Relaxed structures from a DFT study of an adlayer of atomic F on Ni/Si-terminated NiSi(111)

They can include metastable forms and reference structures, such as a clean host or a free molecule. Learned potentials proposed many of the starting structures, and made any amorphous part.

A slab (F17Ni42Si48), relaxed in rev-vdW-DF2 with the first 51 atoms held:
107
Lattice="12.2077 0 0 -3.6401 9.4845 0 0 0 25" pbc="T T F"
Si 10.925 0.632 6
Si 5.643 3.794 6
Si 0.36 6.955 6
Ni 10.224 2.833 6.214
Ni 4.942 5.995 6.214
Ni -0.341 9.156 6.214
Si 5.426 0.475 6.349
Si 0.144 3.637 6.349
Si 7.069 6.798 6.349
Si 1.746 1.488 6.425
Si 8.671 4.65 6.425
Si 3.389 7.811 6.425
Ni 3.874 2.291 6.56
Ni -1.409 5.453 6.56
Ni 5.516 8.614 6.56
Si 8.455 1.331 6.774
Si 3.172 4.492 6.774
Si -2.11 7.654 6.774
Ni 6.365 2.25 7.511
Ni 1.083 5.412 7.511
Ni 8.008 8.573 7.511
Ni -0.119 1.743 7.78
Ni 6.806 4.905 7.78
Ni 1.523 8.066 7.78
Si 9.998 2.662 8.517
Si 4.716 5.824 8.517
Si -0.567 8.985 8.517
Ni 2.372 1.702 8.731
Ni 9.297 4.863 8.731
Ni 4.015 8.025 8.731
Si 6.102 0.357 8.942
Si 4.499 2.505 8.866
Si 0.82 3.518 8.942
Si -0.783 5.667 8.866
Si 7.745 6.68 8.942
Si 6.142 8.828 8.866
Ni 8.229 1.16 9.077
Ni 2.947 4.321 9.077
Ni -2.336 7.483 9.077
Si 0.603 0.2 9.291
Si 7.528 3.361 9.291
Si 2.246 6.522 9.291
Ni 10.721 1.119 10.028
Ni 5.438 4.28 10.028
Ni 0.156 7.441 10.028
Ni 4.236 0.612 10.296
Ni -1.046 3.773 10.296
Ni 5.879 6.934 10.296
Si 2.147 1.531 11.033
Si 9.072 4.692 11.033
Si 3.789 7.854 11.033
Ni 6.677 0.627 11.179
Ni 1.495 3.721 11.241
Si 0.027 5.531 11.266
Si 8.82 1.315 11.444
Si 5.141 2.413 11.389
Ni 7.343 3.151 11.515
Ni 8.321 6.855 11.508
Si -1.756 7.615 11.476
Si 6.8 8.707 11.508
Ni -3.209 9.465 11.509
Si 3.643 4.492 11.65
Ni 2.141 6.307 11.557
Si 1.425 8.535 11.616
Si -0.258 2.184 11.725
Si 6.472 5.363 11.796
Ni -0.626 9.283 12.46
Ni 9.722 3.031 12.742
Ni -1.774 5.514 12.666
Ni 4.82 8.939 12.818
Ni 4.398 6.377 12.889
Ni 3.325 2.466 12.959
Ni 0.706 5.282 13.387
Ni 5.942 2.233 13.471
Ni 7.737 8.805 13.485
Si 8.385 5.717 13.678
Ni 1.649 7.962 13.654
Si -0.547 7.216 13.766
Ni -0.343 1.793 13.894
Ni 6.252 4.777 13.866
Si 9.756 0.953 13.979
Si 4.335 0.644 14.091
Si 7.853 3.179 14.123
Si 6.861 0.313 14.193
Si 1.474 3.182 14.21
Si -0.947 3.967 14.242
Si 2.627 5.873 14.284
Si 4.496 3.435 14.701
Si 5.397 6.922 14.925
F -2.984 8.703 15.048
F 6.764 7.818 15.066
F 8.751 6.172 15.176
F -0.888 7.301 15.326
F 3.503 4.905 15.44
F 9.336 1.017 15.536
F 2.153 6.916 15.491
F 3.985 0.391 15.632
F 8.163 3.299 15.699
F 6.833 0.251 15.8
Si 0.312 0.667 15.765
F 1.636 3.372 15.826
F -1.356 4.193 15.771
F 5.984 5.631 15.818
F 4.515 7.571 16.074
F 4.595 2.926 16.209
F 1.643 0.95 16.578
F 11.453 0.34 16.894

A slab (F17Ni42Si48), relaxed in rev-vdW-DF2 with the first 51 atoms held:
107
Lattice="12.2077 0 0 -3.6401 9.4845 0 0 0 25" pbc="T T F"
Si 10.925 0.632 6
Si 5.643 3.794 6
Si 0.36 6.955 6
Ni 10.224 2.833 6.214
Ni 4.942 5.995 6.214
Ni -0.341 9.156 6.214
Si 5.426 0.475 6.349
Si 0.144 3.637 6.349
Si 7.069 6.798 6.349
Si 1.746 1.488 6.425
Si 8.671 4.65 6.425
Si 3.389 7.811 6.425
Ni 3.874 2.291 6.56
Ni -1.409 5.453 6.56
Ni 5.516 8.614 6.56
Si 8.455 1.331 6.774
Si 3.172 4.492 6.774
Si -2.11 7.654 6.774
Ni 6.365 2.25 7.511
Ni 1.083 5.412 7.511
Ni 8.008 8.573 7.511
Ni -0.119 1.743 7.78
Ni 6.806 4.905 7.78
Ni 1.523 8.066 7.78
Si 9.998 2.662 8.517
Si 4.716 5.824 8.517
Si -0.567 8.985 8.517
Ni 2.372 1.702 8.731
Ni 9.297 4.863 8.731
Ni 4.015 8.025 8.731
Si 6.102 0.357 8.942
Si 4.499 2.505 8.866
Si 0.82 3.518 8.942
Si -0.783 5.667 8.866
Si 7.745 6.68 8.942
Si 6.142 8.828 8.866
Ni 8.229 1.16 9.077
Ni 2.947 4.321 9.077
Ni -2.336 7.483 9.077
Si 0.603 0.2 9.291
Si 7.528 3.361 9.291
Si 2.246 6.522 9.291
Ni 10.721 1.119 10.028
Ni 5.438 4.28 10.028
Ni 0.156 7.441 10.028
Ni 4.236 0.612 10.296
Ni -1.046 3.773 10.296
Ni 5.879 6.934 10.296
Si 2.147 1.531 11.033
Si 9.072 4.692 11.033
Si 3.789 7.854 11.033
Ni 6.68 0.57 11.257
Ni 1.448 3.729 11.308
Si -0.028 5.544 11.268
Ni 8.341 6.862 11.304
Si 8.797 1.404 11.402
Si -1.761 7.645 11.431
Si 6.847 8.684 11.417
Si 5.199 2.403 11.463
Ni 2.103 6.272 11.506
Ni 7.344 3.212 11.573
Si 3.615 4.456 11.554
Ni -3.227 9.478 11.569
Si -0.267 2.199 11.669
Si 1.227 8.501 11.759
Si 6.563 5.388 11.878
Ni 4.558 6.251 12.518
Ni 9.858 3.066 12.604
Ni -0.761 9.369 12.606
Ni -1.86 5.619 12.676
Ni 5.04 8.977 12.747
Ni 3.343 2.505 12.913
Ni 2.815 8.091 13.201
Ni 0.63 5.447 13.393
Ni 7.448 8.805 13.545
Ni 6.163 2.183 13.593
Ni -0.379 1.876 13.791
Si -0.641 7.284 13.797
Si 4.647 0.559 13.935
Si 9.682 1.117 13.927
Si 8.473 5.497 13.906
Si 1.456 3.351 14.095
Ni 6.358 4.8 14.056
Si 1.451 0.599 14.23
Si -0.967 4.098 14.193
Si 7.198 0.315 14.405
Si 4.365 3.87 14.4
Si 2.11 6.54 14.638
F -3.108 8.71 14.665
F 3.282 5.333 15.016
F 8.964 6.146 15.304
F 6.751 7.717 15.309
Si 7.024 3.171 15.43
F -0.924 7.501 15.355
F 4.469 0.16 15.483
F 9.928 1.14 15.541
F 2.028 0.838 15.703
F 8.602 3.276 15.711
F 1.562 3.461 15.715
F -1.24 4.22 15.76
Si 6.184 6.241 15.786
F 4.164 3.261 15.878
F 7.364 0.081 15.985
F 1.816 6.972 16.14
F 4.776 6.699 16.377
F 6.478 2.82 16.875
F 7.016 5.846 17.086

A slab (F17Ni42Si48), relaxed in rev-vdW-DF2 with the first 51 atoms held:
107
Lattice="12.2077 0 0 -3.6401 9.4845 0 0 0 25" pbc="T T F"
Si 10.925 0.632 6
Si 5.643 3.794 6
Si 0.36 6.955 6
Ni 10.224 2.833 6.214
Ni 4.942 5.995 6.214
Ni -0.341 9.156 6.214
Si 5.426 0.475 6.349
Si 0.144 3.637 6.349
Si 7.069 6.798 6.349
Si 1.746 1.488 6.425
Si 8.671 4.65 6.425
Si 3.389 7.811 6.425
Ni 3.874 2.291 6.56
Ni -1.409 5.453 6.56
Ni 5.516 8.614 6.56
Si 8.455 1.331 6.774
Si 3.172 4.492 6.774
Si -2.11 7.654 6.774
Ni 6.365 2.25 7.511
Ni 1.083 5.412 7.511
Ni 8.008 8.573 7.511
Ni -0.119 1.743 7.78
Ni 6.806 4.905 7.78
Ni 1.523 8.066 7.78
Si 9.998 2.662 8.517
Si 4.716 5.824 8.517
Si -0.567 8.985 8.517
Ni 2.372 1.702 8.731
Ni 9.297 4.863 8.731
Ni 4.015 8.025 8.731
Si 6.102 0.357 8.942
Si 4.499 2.505 8.866
Si 0.82 3.518 8.942
Si -0.783 5.667 8.866
Si 7.745 6.68 8.942
Si 6.142 8.828 8.866
Ni 8.229 1.16 9.077
Ni 2.947 4.321 9.077
Ni -2.336 7.483 9.077
Si 0.603 0.2 9.291
Si 7.528 3.361 9.291
Si 2.246 6.522 9.291
Ni 10.721 1.119 10.028
Ni 5.438 4.28 10.028
Ni 0.156 7.441 10.028
Ni 4.236 0.612 10.296
Ni -1.046 3.773 10.296
Ni 5.879 6.934 10.296
Si 2.147 1.531 11.033
Si 9.072 4.692 11.033
Si 3.789 7.854 11.033
Ni 6.673 0.612 11.197
Si 0.016 5.534 11.341
Si 8.805 1.341 11.395
Si 5.146 2.42 11.354
Ni 1.493 3.727 11.371
Ni 8.333 6.864 11.41
Si -1.736 7.644 11.45
Si 6.792 8.698 11.42
Ni 7.338 3.166 11.519
Ni 2.133 6.296 11.537
Si 3.648 4.535 11.646
Ni -3.245 9.476 11.55
Si -0.27 2.203 11.661
Si 1.411 8.508 11.698
Si 6.519 5.381 11.802
Ni -0.763 9.37 12.601
Ni 9.702 3.065 12.73
Ni -1.822 5.62 12.674
Ni 4.583 6.372 12.706
Ni 4.889 8.929 12.786
Ni 3.338 2.474 12.899
Ni 5.937 2.211 13.421
Ni 7.47 8.812 13.485
Ni 0.764 5.418 13.554
Ni 1.796 7.905 13.737
Ni -0.423 1.833 13.764
Si 8.428 5.632 13.789
Si -0.51 7.303 13.777
Ni 6.264 4.78 13.876
Si 9.628 1.032 13.961
Si 4.463 0.594 14.087
Si 1.469 3.245 14.061
Si 6.954 0.323 14.181
Si 1.341 0.447 14.191
Si 7.82 3.121 14.154
Si -0.962 4.078 14.161
Si 4.49 3.486 14.535
F -3.1 8.497 14.586
Si 5.343 6.852 14.88
F 6.691 7.79 15.094
F 8.704 6.068 15.311
F -0.946 7.432 15.325
F 9.763 1.081 15.578
Si 1.56 5.849 15.605
F 4.239 0.494 15.67
F 1.778 0.705 15.71
F 1.607 3.227 15.698
F 8.12 3.174 15.737
F -1.381 4.096 15.704
F 7.042 0.414 15.787
F 3.087 5.35 15.784
F 1.789 7.468 15.813
F 5.87 5.627 15.875
F 4.362 7.582 15.893
F 4.388 3.202 16.095
F 0.76 5.475 16.915

A slab (F17Ni42Si48), relaxed in rev-vdW-DF2 with the first 51 atoms held:
107
Lattice="12.2077 0 0 -3.6401 9.4845 0 0 0 25" pbc="T T F"
Si 10.925 0.632 6
Si 5.643 3.794 6
Si 0.36 6.955 6
Ni 10.224 2.833 6.214
Ni 4.942 5.995 6.214
Ni -0.341 9.156 6.214
Si 5.426 0.475 6.349
Si 0.144 3.637 6.349
Si 7.069 6.798 6.349
Si 1.746 1.488 6.425
Si 8.671 4.65 6.425
Si 3.389 7.811 6.425
Ni 3.874 2.291 6.56
Ni -1.409 5.453 6.56
Ni 5.516 8.614 6.56
Si 8.455 1.331 6.774
Si 3.172 4.492 6.774
Si -2.11 7.654 6.774
Ni 6.365 2.25 7.511
Ni 1.083 5.412 7.511
Ni 8.008 8.573 7.511
Ni -0.119 1.743 7.78
Ni 6.806 4.905 7.78
Ni 1.523 8.066 7.78
Si 9.998 2.662 8.517
Si 4.716 5.824 8.517
Si -0.567 8.985 8.517
Ni 2.372 1.702 8.731
Ni 9.297 4.863 8.731
Ni 4.015 8.025 8.731
Si 6.102 0.357 8.942
Si 4.499 2.505 8.866
Si 0.82 3.518 8.942
Si -0.783 5.667 8.866
Si 7.745 6.68 8.942
Si 6.142 8.828 8.866
Ni 8.229 1.16 9.077
Ni 2.947 4.321 9.077
Ni -2.336 7.483 9.077
Si 0.603 0.2 9.291
Si 7.528 3.361 9.291
Si 2.246 6.522 9.291
Ni 10.721 1.119 10.028
Ni 5.438 4.28 10.028
Ni 0.156 7.441 10.028
Ni 4.236 0.612 10.296
Ni -1.046 3.773 10.296
Ni 5.879 6.934 10.296
Si 2.147 1.531 11.033
Si 9.072 4.692 11.033
Si 3.789 7.854 11.033
Ni 6.687 0.571 11.189
Si 5.138 2.421 11.309
Ni 1.483 3.766 11.298
Ni 8.334 6.883 11.349
Ni 0.397 0.018 11.447
Si 8.84 1.245 11.399
Si -0.045 5.55 11.363
Si 6.836 8.702 11.386
Si 3.698 4.65 11.524
Ni 2.098 6.318 11.526
Ni 7.344 3.091 11.571
Si -1.734 7.824 11.554
Si 1.389 8.498 11.703
Si -0.249 2.202 11.761
Si 6.578 5.263 11.778
Ni 9.765 3.003 12.62
Ni -1.852 5.753 12.674
Ni 3.313 2.426 12.786
Ni 5.044 8.793 12.805
Ni 5.667 1.738 13.333
Ni 5.098 5.871 13.462
Si 7.163 6.821 13.526
Ni 7.64 8.99 13.456
Ni 1.665 0.302 13.562
Ni 2.707 4.891 13.575
Ni 0.528 5.791 13.551
Si 7.705 2.682 13.81
Ni -0.389 1.926 13.905
Si -0.818 7.679 13.946
Ni 1.487 8.305 13.85
Si 9.625 1.023 14.093
Si 4.67 3.736 14.145
Si 1.583 3.006 14.164
Si -0.995 4.149 14.154
Si 7.105 0.247 14.261
Si 3.803 0.673 14.265
F 8.254 6.121 14.509
F 7.674 3.637 15.099
F -1.322 7.3 15.446
Si 2.015 5.872 15.502
Si 0.721 0.137 15.642
Si 5.159 6.376 15.634
F 9.528 1.147 15.706
F 4.761 3.487 15.736
F -1.482 4.255 15.679
F 1.925 2.891 15.755
F 1.899 7.508 15.751
F 8.185 8.444 15.816
F 6.998 0.235 15.867
F 3.956 0.831 15.855
F -0.18 1.45 16.055
F 5.192 7.884 16.141
F 3.626 5.918 16.412
F 6.152 5.62 16.608
F 1.221 5.301 16.747
F -1.977 9.472 16.906

A slab (F17Ni42Si48), relaxed in rev-vdW-DF2 with the first 51 atoms held:
107
Lattice="12.2077 0 0 -3.6401 9.4845 0 0 0 25" pbc="T T F"
Si 10.925 0.632 6
Si 5.643 3.794 6
Si 0.36 6.955 6
Ni 10.224 2.833 6.214
Ni 4.942 5.995 6.214
Ni -0.341 9.156 6.214
Si 5.426 0.475 6.349
Si 0.144 3.637 6.349
Si 7.069 6.798 6.349
Si 1.746 1.488 6.425
Si 8.671 4.65 6.425
Si 3.389 7.811 6.425
Ni 3.874 2.291 6.56
Ni -1.409 5.453 6.56
Ni 5.516 8.614 6.56
Si 8.455 1.331 6.774
Si 3.172 4.492 6.774
Si -2.11 7.654 6.774
Ni 6.365 2.25 7.511
Ni 1.083 5.412 7.511
Ni 8.008 8.573 7.511
Ni -0.119 1.743 7.78
Ni 6.806 4.905 7.78
Ni 1.523 8.066 7.78
Si 9.998 2.662 8.517
Si 4.716 5.824 8.517
Si -0.567 8.985 8.517
Ni 2.372 1.702 8.731
Ni 9.297 4.863 8.731
Ni 4.015 8.025 8.731
Si 6.102 0.357 8.942
Si 4.499 2.505 8.866
Si 0.82 3.518 8.942
Si -0.783 5.667 8.866
Si 7.745 6.68 8.942
Si 6.142 8.828 8.866
Ni 8.229 1.16 9.077
Ni 2.947 4.321 9.077
Ni -2.336 7.483 9.077
Si 0.603 0.2 9.291
Si 7.528 3.361 9.291
Si 2.246 6.522 9.291
Ni 10.721 1.119 10.028
Ni 5.438 4.28 10.028
Ni 0.156 7.441 10.028
Ni 4.236 0.612 10.296
Ni -1.046 3.773 10.296
Ni 5.879 6.934 10.296
Si 2.147 1.531 11.033
Si 9.072 4.692 11.033
Si 3.789 7.854 11.033
Ni 6.711 0.615 11.214
Si 5.198 2.406 11.336
Ni 1.504 3.702 11.348
Si 0.047 5.508 11.283
Ni 8.303 6.868 11.317
Si -1.764 7.58 11.4
Si 6.789 8.711 11.428
Si 8.866 1.444 11.474
Ni -3.226 9.43 11.526
Ni 7.372 3.177 11.559
Si 3.691 4.497 11.605
Ni 2.133 6.296 11.636
Si 1.422 8.539 11.646
Si -0.343 2.188 11.745
Si 6.53 5.406 11.824
Ni -1.782 5.544 12.56
Ni -0.812 9.314 12.551
Ni 3.369 2.429 12.848
Ni 4.476 6.377 12.795
Ni 4.904 9.009 12.773
Ni 5.845 2.178 13.445
Ni 9.536 3.296 13.409
Ni 0.616 5.212 13.472
Ni 7.498 9.07 13.485
Si 8.414 5.393 13.63
Si -0.742 7.214 13.732
Ni 1.396 7.977 13.697
Si 1.028 0.448 13.851
Ni -0.536 2.096 13.888
Ni 6.215 4.687 13.852
Si 1.54 3.079 13.975
Si 6.785 0.218 14.084
Si 4.284 0.64 14.114
Si 9.502 1.078 14.12
Si 2.649 5.971 14.12
Si 7.582 2.974 14.503
Si 4.431 3.461 14.641
Si 5.438 7.03 14.811
F 8.648 6.292 14.947
F 6.819 7.917 15.031
Si 10.691 3.824 15.345
F 3.422 4.901 15.294
F -1.197 7.358 15.26
F 1.204 0.126 15.42
F -0.279 4.909 15.429
F 2.12 6.895 15.413
F 1.742 3.072 15.598
F 6.746 0.149 15.704
F 3.872 0.496 15.655
F 9.4 0.869 15.724
F 6.006 5.712 15.683
F 4.527 7.605 15.978
F -0.821 2.534 16.07
F 7.554 2.986 16.105
F 4.525 2.982 16.159
F 9.741 4.396 16.475

A slab (F18Ni42Si48), relaxed in rev-vdW-DF2 with the first 51 atoms held:
108
Lattice="12.2077 0 0 -3.6401 9.4845 0 0 0 25" pbc="T T F"
Si 10.925 0.632 6
Si 5.643 3.794 6
Si 0.36 6.955 6
Ni 10.224 2.833 6.214
Ni 4.942 5.995 6.214
Ni -0.341 9.156 6.214
Si 5.426 0.475 6.349
Si 0.144 3.637 6.349
Si 7.069 6.798 6.349
Si 1.746 1.488 6.425
Si 8.671 4.65 6.425
Si 3.389 7.811 6.425
Ni 3.874 2.291 6.56
Ni -1.409 5.453 6.56
Ni 5.516 8.614 6.56
Si 8.455 1.331 6.774
Si 3.172 4.492 6.774
Si -2.11 7.654 6.774
Ni 6.365 2.25 7.511
Ni 1.083 5.412 7.511
Ni 8.008 8.573 7.511
Ni -0.119 1.743 7.78
Ni 6.806 4.905 7.78
Ni 1.523 8.066 7.78
Si 9.998 2.662 8.517
Si 4.716 5.824 8.517
Si -0.567 8.985 8.517
Ni 2.372 1.702 8.731
Ni 9.297 4.863 8.731
Ni 4.015 8.025 8.731
Si 6.102 0.357 8.942
Si 4.499 2.505 8.866
Si 0.82 3.518 8.942
Si -0.783 5.667 8.866
Si 7.745 6.68 8.942
Si 6.142 8.828 8.866
Ni 8.229 1.16 9.077
Ni 2.947 4.321 9.077
Ni -2.336 7.483 9.077
Si 0.603 0.2 9.291
Si 7.528 3.361 9.291
Si 2.246 6.522 9.291
Ni 10.721 1.119 10.028
Ni 5.438 4.28 10.028
Ni 0.156 7.441 10.028
Ni 4.236 0.612 10.296
Ni -1.046 3.773 10.296
Ni 5.879 6.934 10.296
Si 2.147 1.531 11.033
Si 9.072 4.692 11.033
Si 3.789 7.854 11.033
Ni 6.654 0.546 11.411
Si 5.187 2.388 11.375
Ni 1.371 3.707 11.411
Si 3.547 4.404 11.45
Si -0.095 5.549 11.376
Ni 8.296 6.867 11.412
Si -1.736 7.564 11.448
Si 6.832 8.71 11.377
Si 8.831 1.242 11.451
Ni 7.337 3.155 11.54
Ni 2.055 6.317 11.541
Ni -3.227 9.48 11.543
Si -0.345 2.172 11.849
Si 6.58 5.332 11.85
Si 1.299 8.494 11.85
Ni 9.782 2.995 12.388
Ni 4.501 6.156 12.388
Ni -0.781 9.315 12.386
Ni 3.449 2.514 12.686
Ni -1.833 5.675 12.686
Ni 5.094 8.836 12.687
Ni 5.968 2.225 13.498
Ni 0.687 5.387 13.5
Ni 7.615 8.543 13.5
Si 6.114 0.096 13.811
Si 0.825 3.257 13.81
Si 7.758 6.414 13.811
Si 8.065 2.956 13.857
Si 2.784 6.121 13.858
Si -2.497 9.272 13.856
Ni 11.591 1.455 14.018
Ni 6.315 4.62 14.021
Ni 1.033 7.783 14.021
F 2.257 2.523 14.369
F 9.19 5.687 14.376
F 3.908 8.858 14.376
F 8.645 2.779 15.354
F 3.364 5.955 15.356
F -1.915 9.132 15.355
Si 5.394 3.023 15.454
Si 0.113 6.188 15.455
Si 7.048 9.34 15.458
Si -0.439 2.396 15.934
Si 6.489 5.552 15.942
Si 1.209 8.717 15.941
F 9.249 0.112 16.1
F 3.952 3.283 16.089
F -1.327 6.455 16.092
F 3.979 0.393 16.587
F -1.314 3.556 16.574
F 5.618 6.713 16.585
F 6.212 2.462 16.718
F 0.931 5.624 16.718
F 7.873 8.78 16.718
F 0.682 2.089 17.015
F 7.613 5.243 17.018
F 2.334 8.407 17.017

A slab (F18Ni42Si48), relaxed in rev-vdW-DF2 with the first 51 atoms held:
108
Lattice="12.2077 0 0 -3.6401 9.4845 0 0 0 25" pbc="T T F"
Si 10.925 0.632 6
Si 5.643 3.794 6
Si 0.36 6.955 6
Ni 10.224 2.833 6.214
Ni 4.942 5.995 6.214
Ni -0.341 9.156 6.214
Si 5.426 0.475 6.349
Si 0.144 3.637 6.349
Si 7.069 6.798 6.349
Si 1.746 1.488 6.425
Si 8.671 4.65 6.425
Si 3.389 7.811 6.425
Ni 3.874 2.291 6.56
Ni -1.409 5.453 6.56
Ni 5.516 8.614 6.56
Si 8.455 1.331 6.774
Si 3.172 4.492 6.774
Si -2.11 7.654 6.774
Ni 6.365 2.25 7.511
Ni 1.083 5.412 7.511
Ni 8.008 8.573 7.511
Ni -0.119 1.743 7.78
Ni 6.806 4.905 7.78
Ni 1.523 8.066 7.78
Si 9.998 2.662 8.517
Si 4.716 5.824 8.517
Si -0.567 8.985 8.517
Ni 2.372 1.702 8.731
Ni 9.297 4.863 8.731
Ni 4.015 8.025 8.731
Si 6.102 0.357 8.942
Si 4.499 2.505 8.866
Si 0.82 3.518 8.942
Si -0.783 5.667 8.866
Si 7.745 6.68 8.942
Si 6.142 8.828 8.866
Ni 8.229 1.16 9.077
Ni 2.947 4.321 9.077
Ni -2.336 7.483 9.077
Si 0.603 0.2 9.291
Si 7.528 3.361 9.291
Si 2.246 6.522 9.291
Ni 10.721 1.119 10.028
Ni 5.438 4.28 10.028
Ni 0.156 7.441 10.028
Ni 4.236 0.612 10.296
Ni -1.046 3.773 10.296
Ni 5.879 6.934 10.296
Si 2.147 1.531 11.033
Si 9.072 4.692 11.033
Si 3.789 7.854 11.033
Ni 6.73 0.56 11.189
Ni 8.355 6.848 11.184
Ni 1.37 3.731 11.27
Si 5.152 2.406 11.44
Si 3.55 4.519 11.407
Si -0.158 5.586 11.399
Si -1.737 7.684 11.366
Si 8.933 1.315 11.488
Ni -3.233 9.47 11.501
Ni 7.298 3.121 11.62
Ni 2.02 6.388 11.585
Si -0.417 2.135 11.796
Si 1.34 8.559 11.793
Si 6.583 5.408 11.89
Si 7.094 8.459 12.243
Ni -0.706 9.373 12.447
Ni 4.471 6.25 12.509
Ni 3.295 2.63 12.628
Ni 9.663 3.238 12.601
Ni 5.019 8.876 12.69
Ni -2.012 5.885 12.845
Si 6.229 0.701 13.364
Si 0.956 3.513 13.504
Ni 0.521 5.649 13.537
Ni 5.56 2.853 13.737
Si 7.759 3.62 13.948
Si 2.692 6.191 13.863
Si -1.476 7.84 13.948
Ni -0.799 2.082 13.958
Ni 1.088 8.581 14.012
Ni 6.224 5.369 14.174
Si 8.383 6.171 14.237
F 7.538 0.25 14.291
Si -1.253 4.309 14.273
F 2.071 2.746 14.43
Ni 6.814 7.909 14.517
F 2.598 7.414 15.002
F 0.381 0.857 15.103
Si 4.758 1.255 15.18
F -0.37 7.616 15.233
Si 8.855 8.675 15.152
F 9.994 1.376 15.313
F 8.13 3.071 15.424
Si 4.979 4.108 15.536
F 3.282 1.117 15.783
F 3.414 4.484 15.766
F 8.952 5.907 15.754
F -1.359 4.196 15.869
Si 5.935 6.595 16.104
Si 6.147 9.415 16.102
F 5.68 0.935 16.443
F 8.324 0.053 16.701
F -2.861 8.43 16.652
F 4.487 6.783 16.768
F 5.424 3.665 17.008
F 10.728 0.128 17.374
F 6.862 6.338 17.374

A slab (F18Ni42Si48), relaxed in rev-vdW-DF2 with the first 51 atoms held:
108
Lattice="12.2077 0 0 -3.6401 9.4845 0 0 0 25" pbc="T T F"
Si 10.925 0.632 6
Si 5.643 3.794 6
Si 0.36 6.955 6
Ni 10.224 2.833 6.214
Ni 4.942 5.995 6.214
Ni -0.341 9.156 6.214
Si 5.426 0.475 6.349
Si 0.144 3.637 6.349
Si 7.069 6.798 6.349
Si 1.746 1.488 6.425
Si 8.671 4.65 6.425
Si 3.389 7.811 6.425
Ni 3.874 2.291 6.56
Ni -1.409 5.453 6.56
Ni 5.516 8.614 6.56
Si 8.455 1.331 6.774
Si 3.172 4.492 6.774
Si -2.11 7.654 6.774
Ni 6.365 2.25 7.511
Ni 1.083 5.412 7.511
Ni 8.008 8.573 7.511
Ni -0.119 1.743 7.78
Ni 6.806 4.905 7.78
Ni 1.523 8.066 7.78
Si 9.998 2.662 8.517
Si 4.716 5.824 8.517
Si -0.567 8.985 8.517
Ni 2.372 1.702 8.731
Ni 9.297 4.863 8.731
Ni 4.015 8.025 8.731
Si 6.102 0.357 8.942
Si 4.499 2.505 8.866
Si 0.82 3.518 8.942
Si -0.783 5.667 8.866
Si 7.745 6.68 8.942
Si 6.142 8.828 8.866
Ni 8.229 1.16 9.077
Ni 2.947 4.321 9.077
Ni -2.336 7.483 9.077
Si 0.603 0.2 9.291
Si 7.528 3.361 9.291
Si 2.246 6.522 9.291
Ni 10.721 1.119 10.028
Ni 5.438 4.28 10.028
Ni 0.156 7.441 10.028
Ni 4.236 0.612 10.296
Ni -1.046 3.773 10.296
Ni 5.879 6.934 10.296
Si 2.147 1.531 11.033
Si 9.072 4.692 11.033
Si 3.789 7.854 11.033
Ni 6.688 0.572 11.195
Ni 8.32 6.89 11.238
Ni 1.418 3.736 11.265
Si 3.575 4.502 11.434
Si 6.8 8.688 11.434
Si 8.847 1.243 11.455
Si 5.178 2.392 11.494
Si -0.123 5.563 11.537
Si -1.71 7.694 11.465
Ni 0.385 0.003 11.563
Ni 7.316 3.191 11.576
Ni 2.015 6.362 11.678
Si -0.338 2.201 11.817
Si 1.237 8.578 11.818
Si 6.595 5.382 11.937
Ni 9.801 2.997 12.397
Ni 4.508 6.269 12.397
Ni -0.84 9.477 12.529
Ni 3.354 2.6 12.709
Ni -1.962 5.834 12.709
Ni 4.854 8.859 12.749
Ni 10.909 0.105 13.486
Si 6.571 0.325 13.528
Si 1.128 3.777 13.51
Si 7.528 7.252 13.539
Ni 5.858 2.534 13.765
Si 8.057 3.021 13.807
Ni 0.456 6.012 13.827
Si 1.027 0.566 13.909
Si 3.076 7.237 13.854
Ni 1.128 8.443 14.029
Ni -0.442 2.304 14.05
Ni 6.177 5.518 14.217
F 8.985 6.825 14.251
F 2.542 3.79 14.382
F 8.353 4.241 14.84
Si 4.655 0.953 15.102
F 3.519 6.708 15.326
F -2.418 9.244 15.286
Si -0.188 4.519 15.381
Si 10.167 0.4 15.534
F 3.21 1.468 15.594
Si 5.563 3.819 15.647
F 8.835 1.264 15.833
Si 0.327 7.322 15.757
F -1.661 4.366 15.965
F 5.786 8.329 16.101
Si 6.279 6.58 16.194
F 4.172 3.905 16.412
F 5.45 0.849 16.506
F -1.103 7.351 16.463
F 0.754 4.2 16.631
F 11.074 0.625 16.822
F 6.619 3.491 16.807
F 7.739 6.843 16.774
F 1.324 7.099 16.981
F 5.357 6.293 17.455
